Relaxed point defects in CaLaAlO4 (C2/m)

Each is one defect in a periodic cell, named by the atoms that it adds and removes. Nearby atoms may have rearranged, and its site needn't be the most stable one. Unless it was free, the lattice is the bulk crystal's, which may come from another functional.

Ca in place of one La atom (Al12Ca13La11O48, charge -1), loosely relaxed in r2SCAN:
84
Lattice="4.2188 -5.6072 7.1465 4.2188 5.6072 7.1465 -8.5015 -5.6072 7.1274" pbc="T T T"
O -1.071 -1.869 3.569
Al -1.049 0.001 3.572
O 0.871 0.001 4.076
La -3.266 -1.868 4.882
O -1.551 -3.739 5.374
O -1.551 0 5.374
Ca 0.069 -1.838 5.864
O -4.046 -3.73 6.48
O 2.308 -1.899 6.515
O 2.305 1.902 6.522
O -2.147 -5.606 7.135
Al 4.215 -5.606 7.144
Al -2.136 -3.736 7.137
O -2.135 -1.867 7.139
Al 4.183 -1.855 7.124
Al -2.137 0.001 7.139
O 4.201 0.001 7.135
Al 4.187 1.857 7.124
O -6.593 -5.603 7.788
O -0.237 -3.747 7.798
O -0.234 0.001 7.785
Ca 2.054 0.003 8.34
Ca -4.326 -5.604 8.427
Ca 2.05 -3.729 8.389
Ca -4.326 -1.873 8.396
Ca 2.051 3.731 8.388
O 3.628 -5.605 8.91
O -2.723 -3.735 8.901
O 3.637 -1.867 8.914
O 3.642 1.867 8.915
La -1.025 -5.606 9.404
La 5.361 -3.749 9.424
La -1.02 -1.873 9.401
La 5.345 -0.009 9.382
La 5.361 3.761 9.421
O -5.13 -7.503 10.174
O 1.221 -5.607 10.222
O -5.129 -3.712 10.17
O 1.22 -1.873 10.217
O 1.222 1.873 10.212
Al -3.249 -7.461 10.707
O -3.218 -5.606 10.698
Al -3.249 -3.751 10.708
O 3.145 -3.737 10.716
O -3.206 -1.867 10.705
Al 3.15 -1.868 10.714
O 3.15 0.001 10.719
Al 3.151 1.869 10.714
O -1.285 -7.474 11.211
O -1.287 -3.738 11.214
O 5.073 -1.873 11.225
O -1.284 0.001 11.207
O 5.073 1.875 11.223
La -5.41 -9.32 12.018
Ca -5.389 -5.607 12.013
La 0.952 -3.739 12.028
La -5.414 -1.895 12.015
La 0.95 0.001 12.026
O -3.708 -7.484 12.504
O -3.711 -3.729 12.503
O 2.668 -1.867 12.521
O -3.7 0.001 12.509
Ca -2.12 -9.325 13.025
Ca -2.161 -5.607 13.009
Ca 4.286 -3.767 13.01
Ca -2.12 -1.89 13.027
Ca 4.258 0 13.032
O 0.176 -5.608 13.62
O 0.173 -1.875 13.624
O 6.532 -0.001 13.639
O -4.277 -9.346 14.28
O 2.083 -3.738 14.285
O -4.275 -1.867 14.279
Al 2.082 -1.869 14.284
O -2.375 -7.468 14.924
O -2.377 -3.747 14.927
O 3.98 -1.86 14.946
Ca -0.105 -3.733 15.539
O 1.495 -5.607 16.048
O 1.493 -1.87 16.047
La 3.198 -3.732 16.549
O -0.918 -5.606 17.338
O 1.011 -3.738 17.849
Al 0.998 -5.606 17.853

Ca in place of one Al atom (Al11Ca13La12O48, charge -1), loosely relaxed in r2SCAN:
84
Lattice="4.2188 -5.6072 7.1465 4.2188 5.6072 7.1465 -8.5015 -5.6072 7.1274" pbc="T T T"
O -1.093 -1.888 3.621
Al -1.099 -0.002 3.651
O 0.839 0.003 4.094
La -3.279 -1.862 4.892
O -1.56 -3.747 5.387
O -1.525 0 5.416
Ca 0.039 -1.877 5.881
O -4.06 -3.743 6.463
O 2.282 -1.791 6.49
O 2.286 1.787 6.482
Al -2.141 -3.744 7.136
O 4.217 -3.531 7.144
O -2.139 -1.879 7.136
Al 4.219 -1.788 7.145
Al -2.141 -0.002 7.134
O 4.219 -0.002 7.146
Al 4.219 1.785 7.146
O -0.219 -3.743 7.806
O -0.248 -0.004 7.815
O -6.442 -5.613 8.085
Ca -4.265 -5.609 8.398
Ca -4.319 -1.877 8.388
Ca 2.031 0.001 8.392
Ca 2.055 3.654 8.446
Ca 2.056 -3.658 8.45
O -2.724 -3.747 8.884
O 3.627 -1.813 8.937
O 3.624 1.812 8.937
O 3.418 -5.612 9.069
La -1.008 -5.607 9.408
La 5.334 -3.748 9.409
La -1 -1.877 9.383
La 5.363 0.01 9.434
La 5.342 3.735 9.421
O -5.135 -7.526 10.203
O -5.14 -3.689 10.207
O 1.235 -1.878 10.2
O 1.234 1.875 10.204
O 1.123 -5.61 10.368
O -3.221 -5.609 10.646
Al -3.182 -0.002 10.621
Al -3.218 -7.473 10.682
Al -3.219 -3.746 10.682
O -3.189 -1.889 10.652
Al 3.156 -1.865 10.736
Al 3.156 1.862 10.737
O 3.127 -3.722 10.766
O 3.157 -0.002 10.771
O -1.183 -0.001 11.045
O -1.296 -7.487 11.217
O -1.299 -3.733 11.219
O 5.076 -1.922 11.209
O 5.073 1.918 11.216
La -5.404 -9.34 11.997
La -5.423 -5.619 11.985
La 0.936 -3.745 12.031
La -5.398 -1.865 12.007
La 0.947 -0.006 12.014
O -3.48 0.001 12.35
O -3.687 -7.422 12.483
O -3.69 -3.797 12.482
O 2.66 -1.866 12.533
Ca -2.119 -9.264 12.974
Ca -2.093 -5.61 13.027
Ca 4.258 -3.734 13.031
Ca -2.119 -1.954 12.968
Ca 4.203 -0.002 13.017
O 6.382 0.003 13.332
O 0.183 -5.607 13.607
O 0.158 -1.87 13.609
O 2.077 -3.733 14.282
O -4.28 -2.08 14.273
Al 2.079 -1.868 14.282
Ca -4.281 -0.001 14.274
O 2.079 -0.002 14.282
O -2.349 -7.396 14.938
O -2.345 -3.819 14.93
O 3.999 -1.865 14.952
Ca -0.102 -3.733 15.539
O 1.465 -5.61 16.002
O 1.497 -1.864 16.031
La 3.219 -3.737 16.523
O -0.902 -5.613 17.327
O 1.032 -3.723 17.798

La in place of one O atom (Al12Ca12La13O47, charge +1), loosely relaxed in r2SCAN:
84
Lattice="4.2188 -5.6072 7.1465 4.2188 5.6072 7.1465 -8.5015 -5.6072 7.1274" pbc="T T T"
O -1.071 -1.856 3.574
Al -1.037 0 3.57
O 0.841 0.001 4.074
La -3.256 -1.839 4.854
O -1.555 -3.768 5.348
O -1.555 -0.001 5.372
Ca 0.005 -1.882 5.895
O -4.047 -3.503 6.409
O 2.246 -1.882 6.56
O 2.245 1.88 6.562
Al -2.222 -3.755 7.109
O 4.193 -3.717 7.138
O -2.099 -1.877 7.143
O 4.195 3.717 7.138
Al 4.089 -1.842 7.177
O 4.095 0 7.201
Al 4.088 1.841 7.176
O -0.294 -3.869 7.761
O -0.269 -0.001 7.826
Ca 2.01 -3.733 8.439
Ca -4.311 -1.893 8.356
Ca 1.999 0 8.388
Ca 2.011 3.736 8.436
Ca -4.383 -5.607 8.894
O 3.678 -5.607 8.898
O -2.766 -3.736 8.915
O 3.656 -1.896 8.936
O 3.658 1.895 8.936
La -1.031 -5.607 9.376
La 5.351 -3.716 9.398
La -1.043 -1.881 9.388
La 5.374 -0.004 9.392
La 5.352 3.719 9.395
O 1.232 -5.608 10.148
O 1.252 -1.884 10.137
O 1.253 1.883 10.133
O -5.14 -7.459 10.275
O -5.141 -3.755 10.276
Al -3.228 -7.473 10.731
O 3.147 -3.752 10.722
Al -3.228 -3.741 10.731
Al 3.217 -1.906 10.714
O 3.224 0 10.661
Al 3.217 1.906 10.713
O -3.196 -5.607 10.773
O -3.2 -1.881 10.773
Al -3.176 0.001 10.752
O -1.214 0.004 11.025
O 5.082 -1.888 11.246
O 5.082 1.888 11.244
O -1.331 -7.434 11.261
O -1.33 -3.779 11.259
La 1.142 0.001 11.73
La -5.42 -9.335 12.002
La 0.962 -3.771 12.001
La -5.421 -1.881 12.006
La -5.488 -5.608 12.075
O -3.793 -7.392 12.539
O -3.792 -3.823 12.539
O 2.665 -1.839 12.495
O -3.446 0.001 12.645
Ca 4.222 -3.726 13.043
Ca -2.184 -8.806 13.081
Ca -2.133 -5.607 13.06
Ca -2.182 -2.412 13.084
Ca 4.271 0 13.073
O 0.185 -5.608 13.613
O 0.174 -2.104 13.555
La -1.103 0.001 13.562
O 6.573 0 13.594
O 1.753 0 14.218
Al 2.069 -5.608 14.291
O 2.118 -3.731 14.29
Al 1.998 -1.852 14.256
Al 8.343 0 14.271
O -2.384 -7.36 14.908
O -2.384 -3.855 14.912
O 3.925 -1.736 14.91
Ca -0.091 -3.713 15.506
O 1.425 -5.608 16.052
O 1.454 -1.87 16.062
La 3.177 -3.726 16.533
O -0.905 -5.61 17.512
O 1.018 -3.725 17.918

La in place of one O atom (Al12Ca12La13O47, charge +3), loosely relaxed in r2SCAN:
84
Lattice="4.2188 -5.6072 7.1465 4.2188 5.6072 7.1465 -8.5015 -5.6072 7.1274" pbc="T T T"
O -1.081 -1.852 3.578
Al -1.061 -0.002 3.578
O 0.824 -0.001 4.086
La -3.263 -1.846 4.882
O -1.593 -3.758 5.356
O -1.576 -0.002 5.387
Ca 0.006 -1.867 5.901
O -4.194 -3.608 6.49
O 2.251 -1.887 6.576
O 2.252 1.883 6.573
Al -2.166 -3.77 7.142
O -2.152 -1.898 7.151
Al 4.091 -1.844 7.184
O 4.113 -0.002 7.203
Al 4.09 1.842 7.185
O -0.296 -3.86 7.764
O -0.286 -0.003 7.817
Ca 2.007 -3.711 8.436
Ca -4.313 -1.849 8.396
Ca 1.997 0.001 8.368
Ca 2.006 3.707 8.436
Ca -4.245 -5.609 8.885
O 3.684 -5.611 8.894
O -2.738 -3.747 8.926
O 3.664 -1.901 8.943
O 3.664 1.898 8.944
La -0.998 -5.607 9.414
La 5.323 -3.73 9.426
La -1.04 -1.878 9.39
La 5.37 0 9.384
La 5.323 3.722 9.428
O 1.253 -1.876 10.137
O 1.253 1.872 10.138
O -5.131 -7.454 10.207
O 1.227 -5.611 10.195
O -5.131 -3.764 10.209
Al -3.236 -7.476 10.721
O 3.138 -3.759 10.723
Al -3.236 -3.742 10.721
Al 3.218 -1.922 10.717
O 3.27 -0.002 10.68
Al 3.219 1.919 10.718
O -3.184 -5.609 10.782
O -3.205 -1.885 10.781
Al -3.187 -0.002 10.776
O -1.202 -0.002 11.149
O -1.332 -7.45 11.279
O -1.332 -3.766 11.28
O 5.07 -1.925 11.251
O 5.07 1.921 11.254
La 1.216 -0.001 11.683
La -5.444 -9.33 12.012
La 0.957 -3.766 12.026
La -5.444 -1.884 12.012
La -5.494 -5.612 12.063
O -3.829 -7.388 12.52
O -3.83 -3.83 12.521
O 2.625 -1.852 12.503
O -3.42 -0.001 12.66
Ca -2.245 -8.787 13.009
Ca 4.225 -3.745 13.047
Ca -2.245 -2.432 13.011
Ca -2.132 -5.61 13.068
Ca 4.287 -0.002 13.08
La -1.007 -0.003 13.506
O 0.177 -5.609 13.65
O 0.025 -2.004 13.636
O 6.571 -0.002 13.577
O 1.763 -0.002 14.216
O -4.273 -9.336 14.268
Al 2.057 -5.61 14.304
O 2.067 -3.714 14.296
O -4.273 -1.881 14.267
Al 2.052 -1.841 14.287
Al 8.317 -0.001 14.256
O -2.385 -7.401 14.899
O -2.384 -3.818 14.898
O 3.922 -1.75 14.911
Ca -0.094 -3.762 15.543
O 1.466 -5.61 16.09
O 1.482 -1.863 16.073
La 3.179 -3.734 16.536
O -0.897 -5.61 17.499
O 1.012 -3.727 17.926

La in place of one O atom (Al12Ca12La13O47, charge +5), loosely relaxed in r2SCAN:
84
Lattice="4.2188 -5.6072 7.1465 4.2188 5.6072 7.1465 -8.5015 -5.6072 7.1274" pbc="T T T"
O -0.462 -0.002 1.776
O -1.068 -1.872 3.605
Al -1.037 -0.002 3.603
O 0.836 -0.002 4.109
La -3.196 -1.833 4.891
O -1.6 -3.745 5.409
O -1.552 -0.002 5.405
Ca 0.058 -1.847 5.95
O -4.423 -3.981 6.571
O 2.33 -2.047 6.559
O 2.329 2.044 6.561
O -2.195 -1.903 7.15
O -2.068 -5.609 7.158
Al -1.93 -3.741 7.214
Al 4.134 -1.842 7.166
Al -2.151 -0.002 7.166
O 4.04 -0.002 7.178
Al 4.133 1.838 7.166
O -0.197 -3.686 7.832
O -0.258 -0.004 7.814
Ca -4.33 -1.85 8.4
Ca -3.992 -5.608 8.538
Ca 1.977 -3.654 8.48
Ca 2.004 -0.002 8.485
Ca 1.977 3.651 8.482
O -2.68 -3.738 8.893
O 3.646 -1.924 8.933
O 3.647 1.92 8.933
La -1.024 -1.856 9.436
La 5.345 -0.005 9.374
La -0.921 -5.608 9.48
La 5.285 -3.661 9.509
La 5.284 3.661 9.507
O -5.151 -7.446 10.082
O -5.151 -3.773 10.08
O 1.293 -5.609 10.222
O 1.235 -1.85 10.234
O 1.236 1.845 10.234
Al -3.293 -7.448 10.627
Al -3.293 -3.77 10.628
O -3.23 -5.609 10.672
Al 3.155 -1.875 10.742
O 3.184 -0.002 10.724
Al 3.155 1.871 10.743
O 3.15 -3.739 10.75
O -3.215 -1.909 10.753
O -1.28 -7.379 11.232
O -1.28 -3.839 11.232
O 5.059 -1.892 11.236
O 5.061 1.889 11.235
O -1.335 0 11.31
La -5.426 -9.318 11.992
La -5.46 -5.607 12
La 1.022 -3.777 12.04
La -5.429 -1.902 11.991
La 1.095 -0.002 11.987
O -3.848 -7.374 12.461
O -3.848 -3.844 12.461
O 2.62 -1.867 12.556
Ca -2.099 -8.571 12.906
Ca -2.098 -2.651 12.908
Ca -2.131 -5.609 13.047
Ca 4.281 -0.001 13.002
Ca 4.278 -3.766 13.097
La -1.766 -0.003 13.517
O 0.175 -5.61 13.643
O -0.203 -1.63 13.716
O 6.436 -0.002 13.682
O -3.989 -9.468 14.275
O 2.024 -3.707 14.296
O -3.99 -1.751 14.274
Al 8.082 -0.002 14.277
Al 2.288 -1.869 14.36
O -2.414 -7.344 14.835
O -2.415 -3.874 14.838
O 4.021 -1.924 14.978
Ca -0.11 -3.76 15.545
O 1.539 -1.873 16.039
O 1.509 -5.609 16.091
La 3.197 -3.756 16.579
O -0.917 -5.61 17.319
Al 0.925 -5.609 17.832
O 1.002 -3.702 17.897
O 0.388 -5.609 19.638

La in place of one O atom (Al12Ca12La13O47, charge -1), loosely relaxed in r2SCAN:
84
Lattice="4.2188 -5.6072 7.1465 4.2188 5.6072 7.1465 -8.5015 -5.6072 7.1274" pbc="T T T"
O -1.088 -1.867 3.591
Al -1.051 -0.002 3.577
O 0.8 -0.002 4.12
La -3.222 -1.847 4.879
O -1.545 -3.746 5.383
O -1.56 -0.002 5.39
Ca 0.042 -1.888 5.869
O -4.03 -3.635 6.408
O 2.282 -1.945 6.524
O 2.281 1.94 6.522
O -2.184 -5.609 7.15
Al -2.145 -3.731 7.14
O -2.118 -1.864 7.151
Al 4.123 -1.846 7.155
Al -2.144 -0.002 7.157
O 4.062 -0.002 7.168
Al 4.122 1.841 7.154
O -0.256 -3.756 7.817
O -0.237 -0.001 7.82
Ca -4.332 -1.867 8.406
Ca 2.002 -3.68 8.468
Ca 2.018 -0.001 8.466
Ca 2.003 3.677 8.469
Ca -4.169 -5.607 8.691
O 3.503 -5.609 8.905
O -2.723 -3.703 8.913
O 3.618 -1.884 8.917
O 3.617 1.882 8.916
La 5.447 -3.77 9.342
La 5.448 3.768 9.339
La -0.988 -5.61 9.394
La -1.013 -1.855 9.403
La 5.343 -0.003 9.401
O 1.197 -5.609 10.24
O 1.225 -1.893 10.199
O 1.225 1.888 10.199
O -5.084 -7.605 10.26
O -5.084 -3.613 10.26
Al -3.231 -7.484 10.703
O -3.215 -5.609 10.713
Al -3.23 -3.734 10.702
O 3.131 -3.744 10.736
Al 3.177 -1.88 10.724
O 3.136 -0.001 10.71
Al 3.178 1.877 10.724
O -3.135 -1.877 10.786
Al -3.166 -0.002 10.769
O -1.243 0 11.132
O -1.293 -7.393 11.224
O -1.292 -3.824 11.223
O 5.053 -1.862 11.261
O 5.054 1.863 11.259
La -5.415 -9.328 11.981
La -5.477 -5.611 11.971
La 0.997 -3.766 12.026
La -5.417 -1.889 11.98
La 0.938 0 12.041
O -3.766 -7.381 12.51
O -3.766 -3.838 12.509
O 2.674 -1.866 12.53
Ca -2.011 -8.715 12.981
Ca 4.26 -3.726 13.015
Ca -2.007 -2.507 12.982
Ca 4.222 -0.003 13.016
Ca -2.146 -5.612 13.077
O 0.178 -5.61 13.648
O 0.191 -1.975 13.552
O 6.416 -0.002 13.657
La -1.848 -0.004 14.044
O -4.217 -9.358 14.248
O -4.217 -1.861 14.245
O 2.102 -3.748 14.298
Al 2.073 -1.881 14.287
Al 8.106 -0.002 14.281
O -2.394 -7.315 14.861
O -2.395 -3.904 14.86
O 3.964 -1.855 14.962
Ca -0.112 -3.742 15.55
O 1.48 -5.609 16.071
O 1.496 -1.907 16.06
La 3.207 -3.755 16.552
O -0.897 -5.609 17.329
O 1.082 -3.734 17.93
O 0.383 -5.607 19.663

La in place of one O atom (Al12Ca12La13O47, charge -3), loosely relaxed in r2SCAN:
84
Lattice="4.2188 -5.6072 7.1465 4.2188 5.6072 7.1465 -8.5015 -5.6072 7.1274" pbc="T T T"
O -1.068 -1.874 3.567
Al -1.018 -0.038 3.611
O 0.848 0.014 3.973
La -3.269 -1.868 4.899
O -1.664 -3.735 5.362
O -1.49 -0.028 5.427
Ca -0.002 -1.933 5.863
O 2.176 -1.557 6.216
O 2.317 1.865 6.513
O -4.07 -3.734 6.587
O -2.158 -5.61 7.156
La 2.411 -3.792 7.214
Al -2.158 -3.737 7.157
O -2.16 -1.867 7.158
Al -2.075 -0.016 7.175
O -0.318 -3.734 7.709
O -6.506 -5.689 7.759
O -0.214 0.017 7.811
Ca 2.067 -0.086 8.286
Ca 2.066 3.831 8.262
Ca -4.296 -5.608 8.415
Ca -4.304 -1.876 8.408
O 3.582 -5.591 8.87
O -2.633 -3.742 8.94
O 3.547 -1.899 8.864
O -2.647 -0.006 8.913
O 3.673 1.87 8.883
La -0.953 -5.594 9.398
Ca 1.479 -3.709 9.431
La 5.305 -3.737 9.373
La -0.966 -1.879 9.402
La 5.421 0.091 9.427
La 5.417 3.648 9.433
O -5.018 -7.328 10.104
O -5.084 -3.743 10.051
O 1.247 1.863 10.195
O 1.215 -5.705 10.405
O 1.206 -1.75 10.41
Al -3.133 -7.433 10.684
O -3.116 -5.58 10.688
Al -3.191 -3.742 10.697
O -3.115 -1.902 10.681
Al -3.134 -0.044 10.683
O 3.16 0.008 10.711
Al 3.115 1.872 10.684
Al 3.205 -1.827 10.76
O 3.167 -3.738 10.859
O 5.069 -1.888 11.087
O -1.256 -7.51 11.228
O -1.252 0.034 11.22
O 4.918 1.876 11.288
O -1.326 -3.738 11.421
La -5.422 -5.6 11.945
La -5.423 -1.881 11.941
La 0.946 0.003 12.048
La 0.873 -3.745 12.234
O -3.616 -7.42 12.454
O -3.778 -3.741 12.457
O -3.602 -0.07 12.451
O 2.734 -1.844 12.573
Ca -2.069 -9.337 12.957
Ca -2.073 -5.526 13.012
Ca -2.065 -1.968 13.008
Ca 4.191 0.066 12.999
Ca 4.273 -3.74 13.057
O 6.325 -0.393 13.363
O 0.195 -5.597 13.693
O 0.202 -1.886 13.69
Al -4.056 -7.43 14.232
Al -4.296 -3.739 14.236
Al -4.003 -0.056 14.23
O -4.234 -5.602 14.267
O 2.123 -3.741 14.317
O -4.22 -1.876 14.263
Al 2.143 -1.856 14.322
O -2.337 -3.743 14.756
O -2.314 -7.407 14.907
O 3.997 -1.895 14.967
Ca -0.125 -3.739 15.55
O 1.571 -1.861 16.062
La 3.273 -3.736 16.547
O -0.799 -5.756 17.253
O 1.041 -3.738 17.792
La -1.163 -3.728 18.791

La in place of one O atom (Al12Ca12La13O47, charge +2, atomic moments summing to 0.6 μB), loosely relaxed in r2SCAN:
84
Lattice="4.2188 -5.6072 7.1465 4.2188 5.6072 7.1465 -8.5015 -5.6072 7.1274" pbc="T T T"
O -1.075 -1.853 3.573
Al -1.044 0 3.571
O 0.836 0.002 4.078
La -3.257 -1.839 4.86
O -1.567 -3.762 5.348
O -1.566 0 5.376
Ca 0.004 -1.875 5.895
O -4.099 -3.56 6.417
O 2.248 -1.885 6.564
O 2.246 1.884 6.567
Al -2.207 -3.761 7.117
O 4.21 -3.723 7.134
O -2.13 -1.885 7.144
O 4.21 3.722 7.134
Al 4.089 -1.843 7.177
O 4.104 0 7.202
Al 4.088 1.842 7.176
O -0.298 -3.858 7.762
O -0.278 0 7.82
Ca 2.01 -3.721 8.437
Ca -4.31 -1.862 8.378
Ca 2 0.001 8.375
Ca 2.011 3.723 8.437
Ca -4.328 -5.607 8.897
O 3.684 -5.606 8.894
O -2.762 -3.739 8.915
O 3.661 -1.898 8.936
O 3.663 1.898 8.936
La -1.015 -5.605 9.385
La 5.341 -3.722 9.404
La -1.04 -1.883 9.385
La 5.37 -0.004 9.387
La 5.339 3.727 9.404
O 1.255 -1.878 10.13
O 1.255 1.878 10.129
O 1.231 -5.608 10.164
O -5.136 -3.76 10.249
O -5.136 -7.455 10.25
Al -3.23 -7.474 10.726
O 3.144 -3.754 10.72
Al -3.231 -3.74 10.725
Al 3.223 -1.913 10.712
O 3.247 0 10.665
Al 3.224 1.913 10.712
O -3.186 -5.607 10.772
O -3.199 -1.881 10.776
Al -3.18 0 10.767
O -1.21 0.001 11.099
O 5.08 -1.906 11.244
O 5.081 1.906 11.243
O -1.33 -7.44 11.264
O -1.331 -3.773 11.263
La 1.181 0 11.71
La -5.428 -9.329 12
La 0.961 -3.767 12.005
La -5.43 -1.89 12.003
La -5.486 -5.605 12.07
O -3.807 -7.388 12.53
O -3.806 -3.827 12.529
O 2.653 -1.845 12.495
O -3.43 0 12.655
Ca -2.212 -8.792 13.047
Ca 4.222 -3.734 13.043
Ca -2.212 -2.424 13.049
Ca -2.134 -5.607 13.062
Ca 4.277 0 13.076
La -1.049 0 13.534
O 0.181 -5.607 13.635
O 0.12 -2.049 13.563
O 6.573 -0.001 13.582
O 1.761 0 14.22
Al 2.065 -5.607 14.294
O 2.087 -3.722 14.29
Al 2.013 -1.846 14.264
Al 8.327 0 14.262
O -2.379 -7.377 14.9
O -2.38 -3.839 14.904
O 3.921 -1.747 14.912
Ca -0.091 -3.745 15.527
O 1.451 -5.608 16.072
O 1.458 -1.867 16.062
La 3.178 -3.724 16.53
O -0.901 -5.61 17.499
O 1.02 -3.726 17.923

La in place of one O atom (Al12Ca12La13O47, charge +4, atomic moments summing to 0.4 μB), loosely relaxed in r2SCAN:
84
Lattice="4.2188 -5.6072 7.1465 4.2188 5.6072 7.1465 -8.5015 -5.6072 7.1274" pbc="T T T"
O -0.508 -0.002 1.744
O -1.085 -1.856 3.576
Al -1.062 -0.002 3.583
O 0.824 -0.002 4.081
La -3.252 -1.838 4.891
O -1.586 -3.751 5.371
O -1.576 -0.002 5.391
Ca 0.009 -1.853 5.914
O -4.242 -3.684 6.485
O 2.259 -1.918 6.572
O 2.259 1.915 6.575
Al -2.098 -3.767 7.164
O -2.17 -1.903 7.153
Al 4.089 -1.843 7.18
O 4.102 -0.002 7.199
Al 4.089 1.84 7.179
O -0.268 -3.826 7.784
O -0.292 -0.001 7.821
Ca 1.998 -3.681 8.448
Ca -4.316 -1.856 8.392
Ca 1.995 -0.002 8.384
Ca 1.998 3.679 8.448
Ca -4.158 -5.609 8.81
O -2.724 -3.744 8.918
O 3.651 -1.896 8.942
O 3.653 1.893 8.943
La -0.971 -5.608 9.439
La 5.305 -3.7 9.449
La -1.031 -1.869 9.399
La 5.362 -0.008 9.38
La 5.306 3.703 9.443
O -5.132 -7.446 10.154
O 1.249 -5.611 10.194
O -5.132 -3.772 10.152
O 1.256 -1.86 10.168
O 1.256 1.856 10.166
Al -3.246 -7.469 10.697
O 3.132 -3.756 10.723
Al -3.247 -3.749 10.698
Al 3.208 -1.916 10.723
O 3.248 -0.002 10.706
Al 3.207 1.912 10.723
O -3.194 -5.609 10.753
O -3.203 -1.887 10.784
Al -3.222 -0.002 10.758
O 5.07 -1.933 11.24
O -1.219 0.001 11.172
O 5.071 1.931 11.236
O -1.332 -7.44 11.283
O -1.332 -3.778 11.282
La 1.219 -0.002 11.766
La -5.442 -9.32 12.003
La -5.484 -5.606 12.05
La 0.966 -3.773 12.037
La -5.444 -1.901 12.001
O -3.844 -7.378 12.501
O -3.843 -3.84 12.501
O 2.632 -1.86 12.517
O -3.435 -0.001 12.677
Ca -2.228 -8.718 12.985
Ca -2.227 -2.503 12.988
Ca -2.133 -5.61 13.063
Ca 4.229 -3.759 13.059
Ca 4.289 -0.002 13.091
La -1.17 -0.002 13.468
O 0.173 -5.61 13.649
O -0.022 -1.929 13.633
O 6.551 -0.002 13.567
O 1.863 -0.002 14.24
Al 8.235 -0.002 14.249
O -4.223 -9.356 14.274
Al 2.05 -5.609 14.307
O 2.049 -3.708 14.299
O -4.222 -1.863 14.273
Al 2.122 -1.844 14.31
O -2.39 -7.395 14.882
O -2.39 -3.827 14.886
O 3.951 -1.786 14.932
Ca -0.097 -3.754 15.538
O 1.461 -5.609 16.094
O 1.495 -1.867 16.065
La 3.186 -3.743 16.546
O -0.905 -5.61 17.496
O 1.014 -3.723 17.93

La in place of one O atom (Al12Ca12La13O47, charge -2, atomic moments summing to 0.7 μB), loosely relaxed in r2SCAN:
84
Lattice="4.2188 -5.6072 7.1465 4.2188 5.6072 7.1465 -8.5015 -5.6072 7.1274" pbc="T T T"
O -1.015 -1.88 3.59
Al -1.037 -0.028 3.595
O 0.841 0.063 3.979
La -3.244 -1.878 4.9
O -1.569 -3.741 5.36
O -1.508 -0.011 5.411
Ca 0.007 -1.908 5.885
O 2.166 -1.531 6.242
O 2.314 1.87 6.488
O -4.036 -3.739 6.555
O -2.148 -5.613 7.156
Al -2.128 -3.74 7.157
O -2.146 -1.867 7.157
Al -2.078 -0.013 7.167
La 2.498 -3.749 7.361
O -6.507 -5.672 7.746
O -0.308 -3.739 7.726
O -0.225 0.014 7.805
Ca 2.058 -0.07 8.278
Ca 2.057 3.808 8.273
Ca -4.292 -5.611 8.387
Ca -4.295 -1.87 8.385
O 3.637 -5.642 8.866
O -2.646 -3.739 8.938
O 3.632 -1.841 8.861
O -2.665 0 8.912
O 3.623 1.869 8.865
La -1.013 -5.629 9.425
Ca 1.266 -3.738 9.448
La 5.322 -3.74 9.368
La -1.014 -1.852 9.426
La 5.364 0.032 9.404
La 5.363 3.7 9.405
O -5.07 -7.476 10.122
O -5.107 -3.739 10.062
O 1.257 1.866 10.225
O 1.224 -1.713 10.349
O 1.225 -5.767 10.35
Al -3.154 -7.458 10.68
O -3.182 -5.596 10.658
Al -3.223 -3.74 10.691
O -3.18 -1.884 10.66
Al 3.181 -1.845 10.739
Al -3.154 -0.022 10.682
O 3.201 0.007 10.73
Al 3.152 1.867 10.675
O 3.085 -3.74 10.776
O 5.058 -1.936 11.12
O 5.084 1.867 11.096
O -1.254 -7.482 11.23
O -1.253 0.004 11.226
O -1.354 -3.741 11.429
La -5.427 -5.591 11.961
La -5.428 -1.884 11.959
La 0.971 0.002 12.045
La 0.859 -3.74 12.25
O -3.616 -7.411 12.444
O -3.611 -0.068 12.446
O -3.762 -3.74 12.466
O 2.711 -1.861 12.556
Ca -2.038 -9.343 12.961
Ca -2.069 -5.536 12.996
Ca 4.268 -3.74 13.01
Ca -2.066 -1.946 12.994
Ca 4.222 0.034 13.027
O 6.373 -0.35 13.388
O 0.194 -5.595 13.695
O 0.195 -1.887 13.694
Al -4.03 -7.41 14.213
O -4.213 -5.592 14.249
Al -4.295 -3.739 14.241
O -4.21 -1.887 14.247
Al -4.015 -0.07 14.215
O 2.115 -3.74 14.319
Al 2.139 -1.86 14.313
O -2.294 -7.416 14.889
O -2.34 -3.74 14.884
O 3.992 -1.889 14.951
Ca -0.08 -3.742 15.563
O 1.553 -1.873 16.058
La 3.276 -3.738 16.544
O -0.85 -5.614 17.267
O 1.078 -3.74 17.827
La -1.104 -3.74 18.996
